Relaxed surfaces of Sn5O6 (P21/c)

Miller indices refer to the conventional cell with roughly a = 13.8 Å, b = 4.9 Å, c = 5.8 Å, beta = 91.8°. A slab's termination, or an adsorbate's site, needn't be the most stable one. Unless it was free, the lattice is the bulk crystal's, which may come from another functional.

A (100) slab (12 O and 10 Sn atoms), relaxed in r2SCAN+rVV10 with the first 6 atoms held:
22
Lattice="4.8446 0 0 0 5.7717 0 0 0 25.0298" pbc="T T F"
O 0.96 1.198 10.566
O 1.462 4.083 10.566
O 3.299 2.578 11.658
O 3.968 5.464 11.658
Sn 0.008 1.448 12.428
Sn 2.415 4.334 12.428
Sn 2.431 0.532 7.141
Sn 4.836 3.418 7.141
O 1.555 2.296 7.913
O 0.867 5.182 7.913
O 3.381 0.778 8.997
O 3.886 3.664 8.997
Sn 2.422 2.432 9.784
Sn 0 5.318 9.784
Sn 2.427 1.219 15.23
Sn 4.84 4.105 15.23
O 0.904 0.064 16.006
O 1.519 2.95 16.006
O 3.317 1.445 17.139
O 3.95 4.331 17.139
Sn 0.008 0.296 17.911
Sn 2.414 3.182 17.911

A (90-2) slab (96 O and 80 Sn atoms), relaxed in r2SCAN+rVV10 with the first 90 atoms held:
176
Lattice="4.8446 0 0 0 57.7687 0 0 0 28.2702" pbc="T T F"
Sn 2.422 23.785 11.431
Sn 0 52.67 11.431
Sn 2.43 0.37 11.524
Sn 2.43 12.115 11.478
O 1.462 21.96 11.514
Sn 4.837 29.254 11.524
Sn 4.837 40.999 11.478
O 0.96 50.844 11.514
O 1.524 10.226 11.616
O 0.898 39.11 11.616
O 0.876 27.342 11.667
O 1.546 56.227 11.667
O 3.299 17.679 12.548
O 3.968 46.563 12.548
O 3.321 5.911 12.598
O 3.946 34.795 12.598
Sn 2.415 4.022 12.736
Sn 2.415 15.767 12.69
O 3.884 23.061 12.7
Sn 0.007 32.906 12.736
Sn 0.008 44.651 12.69
O 3.383 51.945 12.7
Sn 4.837 9.565 12.83
Sn 0 21.236 12.783
Sn 2.43 38.45 12.83
Sn 2.422 50.12 12.783
O 0.96 19.41 12.866
Sn 2.43 26.704 12.876
O 1.462 48.295 12.866
Sn 4.837 55.589 12.876
O 0.898 7.676 12.968
O 1.546 24.793 13.019
O 1.524 36.561 12.968
O 0.876 53.677 13.019
O 3.946 3.361 13.95
O 3.968 15.129 13.9
O 3.321 32.245 13.95
O 3.299 44.013 13.9
Sn 0.008 13.217 14.042
Sn 2.415 42.102 14.042
Sn 0.007 1.472 14.088
Sn 2.422 18.686 14.135
O 3.383 20.511 14.052
Sn 2.415 30.356 14.088
Sn 0 47.57 14.135
O 3.884 49.396 14.052
Sn 2.43 7.016 14.182
O 1.462 16.861 14.218
Sn 4.837 24.155 14.228
Sn 4.837 35.9 14.182
O 0.96 45.745 14.218
Sn 2.43 53.039 14.228
O 1.524 5.127 14.32
O 0.898 34.011 14.32
O 0.876 22.243 14.37
O 1.546 51.128 14.37
O 3.321 0.811 15.302
O 3.299 12.579 15.252
O 3.946 29.696 15.302
O 3.968 41.464 15.252
Sn 2.415 10.668 15.394
O 3.884 17.962 15.404
Sn 0.007 27.807 15.44
Sn 0.008 39.552 15.394
O 3.383 46.846 15.404
Sn 2.415 56.691 15.44
Sn 4.837 4.466 15.534
Sn 0 16.137 15.487
Sn 2.43 33.351 15.534
Sn 2.422 45.021 15.487
O 0.96 14.311 15.57
Sn 2.43 21.605 15.58
O 1.462 43.196 15.57
Sn 4.837 50.49 15.58
O 0.898 2.577 15.672
O 1.546 19.694 15.722
O 1.524 31.462 15.672
O 0.876 48.578 15.722
O 3.968 10.03 16.604
O 3.299 38.914 16.604
Sn 0.008 8.118 16.746
O 3.321 27.146 16.654
Sn 2.415 37.003 16.746
O 3.946 56.031 16.654
Sn 2.422 13.587 16.839
O 3.383 15.412 16.756
Sn 2.415 25.257 16.792
Sn 0 42.471 16.839
O 3.884 44.297 16.756
Sn 0.007 54.142 16.792
O 4.054 56.794 7.094
Sn 0.04 54.947 7.192
O 4.233 1.828 8.343
O 4.108 25.555 8.445
O 3.375 54.239 8.529
Sn 4.709 11.886 8.617
Sn 0.033 23.671 8.551
Sn 2.559 40.776 8.617
Sn 2.452 52.351 8.595
Sn 4.715 57.66 8.71
O 3.707 13.664 8.814
O 3.563 42.551 8.823
O 1.06 55.985 8.791
Sn 0.921 2.831 9.104
O 3.335 22.877 9.842
O 1.223 0.975 9.947
O 3.309 11.016 9.904
Sn 2.455 20.965 9.926
O 3.958 39.899 9.905
O 3.972 51.669 9.853
Sn 2.407 9.149 10.021
O 3.97 28.278 10.042
Sn 0.015 38.035 10.016
Sn 0.013 49.77 9.977
Sn 4.69 26.367 10.114
Sn 2.435 55.198 10.079
O 1.005 24.641 10.197
O 1.471 53.384 10.161
O 3.508 57.006 10.163
O 0.846 12.792 10.349
Sn 4.633 14.572 10.286
Sn 2.628 43.462 10.289
O 1.576 41.676 10.351
O 3.959 20.258 11.201
O 3.302 49.123 11.204
O 3.943 8.462 11.252
Sn 0.004 18.357 11.321
O 3.331 37.35 11.263
Sn 2.409 47.225 11.332
Sn 0.01 6.591 11.38
O 3.388 25.614 11.435
Sn 2.413 35.476 11.367
O 3.868 54.482 11.39
O 0.966 40.642 16.835
Sn 2.432 1.897 16.89
O 1.445 11.774 16.88
Sn 4.831 19.032 16.938
Sn 4.836 30.78 16.903
Sn 2.426 47.9 16.949
O 1.521 0.026 17.018
O 0.909 28.907 17.008
O 0.88 17.134 17.066
O 1.537 45.998 17.069
O 3.999 24.581 17.919
O 3.268 53.464 17.922
Sn 0.206 22.795 17.981
Sn 2.211 51.684 17.984
O 1.086 9.251 18.107
O 3.893 12.872 18.109
O 3.427 41.615 18.073
Sn 0.013 11.058 18.191
O 1.548 37.979 18.229
Sn 2.268 39.89 18.156
Sn 4.829 57.108 18.249
O 3.645 7.513 18.323
Sn 2.435 16.486 18.293
Sn 2.437 28.222 18.254
Sn 0.032 45.291 18.344
O 1.549 14.587 18.417
O 1.535 26.358 18.365
O 0.913 43.379 18.429
O 0.886 55.241 18.366
Sn 3.343 5.657 19.167
O 1.141 23.706 19.447
O 3.483 10.271 19.48
O 1.285 52.592 19.456
Sn 2.293 8.597 19.56
O 0.952 12.018 19.742
Sn 0.03 13.905 19.675
Sn 0.137 25.481 19.653
Sn 2.455 42.586 19.719
Sn 2.287 54.37 19.653
O 1.686 40.701 19.825
O 1.811 6.66 19.927
Sn 2.462 11.31 21.078
O 1.632 9.463 21.176

A (210) slab (36 O and 30 Sn atoms), relaxed in r2SCAN+rVV10 with the first 28 atoms held:
66
Lattice="5.7717 0 0 -0.4539 16.6429 0 0 0 27.4765" pbc="T T F"
O 3.666 5.285 11.389
Sn 3.189 16.187 11.429
O 1.455 15.039 11.721
Sn 4.107 12.597 11.838
O 5.171 3.327 12.246
Sn 4.334 8.925 12.188
O 4.341 14.675 12.23
O 2.578 7.785 12.459
Sn 5.318 5.361 12.624
O 2.285 2.937 12.79
O 5.464 7.395 13.003
O 0.069 12.69 13.019
Sn 0.53 1.797 13.061
Sn 0.303 14.768 13.41
O 2.955 12.326 13.527
Sn 1.221 11.179 13.82
O 1.198 5.437 13.86
Sn 1.448 7.506 14.17
O 4.083 5.145 14.268
Sn 2.432 3.951 14.594
O 0.78 2.756 14.92
Sn 3.416 0.395 15.018
O 3.666 2.464 15.327
Sn 3.189 13.366 15.368
O 1.455 12.219 15.66
Sn 4.107 9.777 15.777
Sn 4.334 6.105 16.127
O 4.341 11.854 16.169
Sn 3.303 6.161 7.073
O 0.485 9.325 7.565
O 3.48 8.145 7.701
Sn 3.584 2.434 7.844
O 2.048 1.205 7.887
Sn 4.076 15.507 7.886
O 5.218 6.125 8.123
O 4.845 0.912 8.351
Sn 2.234 9.697 8.526
Sn 5.298 8.062 8.695
O 2.315 5.698 8.867
Sn 0.525 4.617 9.094
O 0.054 15.496 9.084
Sn 0.857 0.89 9.466
O 2.951 15.177 9.601
O 1.263 8.243 9.841
Sn 1.224 13.996 9.875
O 4.137 7.929 10.355
Sn 2.417 6.761 10.661
O 0.745 5.584 10.955
Sn 3.424 3.203 11.097
O 5.2 0.523 16.129
O 2.575 4.985 16.39
Sn 5.318 2.561 16.565
O 1.876 16.635 16.755
O 5.479 4.592 16.944
O 0.108 9.831 16.873
Sn -0.008 15.631 17.094
Sn 1.34 8.292 17.394
O 2.926 9.447 17.359
Sn 0.32 11.896 17.375
O 1.26 2.668 17.789
Sn 1.461 4.735 18.14
O 4.159 2.257 18.226
Sn 2.417 1.126 18.418
O 0.602 0.191 18.798
O 3.381 0.416 19.953
Sn 5.129 1.446 20.014

A (110) slab (36 O and 30 Sn atoms), relaxed in r2SCAN+rVV10 with the first 29 atoms held:
66
Lattice="5.7717 0 0 -0.4539 14.3727 0 0 0 28.6861" pbc="T T F"
Sn 4.334 12.782 11.472
O 3.666 9.062 11.701
O 3.409 2.047 11.828
Sn 3.416 6.987 11.97
O 2.578 11.76 12.045
Sn 1.675 1.023 12.424
O -0.307 11.534 12.675
Sn 5.318 9.474 12.869
O 5.171 7.414 13.062
Sn 3.643 3.552 13.314
O 2.285 7.188 13.692
Sn 1.448 11.961 13.767
O 1.909 2.528 13.909
O 1.198 9.886 14.036
Sn 0.53 6.166 14.265
O 4.795 2.317 14.498
O 4.083 9.717 14.509
Sn 4.561 0.212 14.691
Sn 2.432 8.657 15.149
Sn 0.757 2.73 15.608
O 0.523 0.625 15.8
O 0.78 7.598 15.79
Sn 4.334 11.149 16.033
O 3.666 7.429 16.262
O 3.409 0.414 16.39
Sn 3.416 5.354 16.532
O 2.578 10.127 16.606
Sn 1.221 13.763 16.985
O -0.307 9.901 17.237
O 0.487 11.846 6.898
Sn 3.301 8.7 7.317
O 3.478 10.778 7.369
Sn 2.228 12.494 7.717
O 5.214 8.955 8.341
Sn 5.296 10.976 8.348
Sn 3.585 5.333 9.076
O 2.317 8.761 9.172
O 1.259 11.474 9.395
O 2.056 4.152 9.456
Sn 0.53 7.784 9.686
O 4.846 4.022 10.004
O 4.136 11.327 9.975
Sn 4.52 1.914 10.071
Sn 2.415 10.288 10.599
Sn 0.865 4.287 11.06
O 0.508 2.21 11.233
O 0.747 9.227 11.204
Sn 5.319 7.85 17.427
O 5.198 5.776 17.573
Sn 3.659 1.861 17.925
O 2.326 5.455 18.308
Sn 1.434 10.396 18.287
O 1.912 0.843 18.486
O 1.259 8.322 18.583
Sn 0.451 4.568 18.929
O 4.813 0.636 19.099
O 4.16 8.034 19.107
Sn 4.026 12.931 19.265
Sn 2.416 7.002 19.599
O 0.599 6.21 20.221
Sn 0.807 0.928 20.26
O 0.057 13.199 20.302
O 2.858 12.981 20.882
Sn 5.125 7.747 21.048
Sn 1.287 11.839 21.241
O 3.374 6.745 21.273
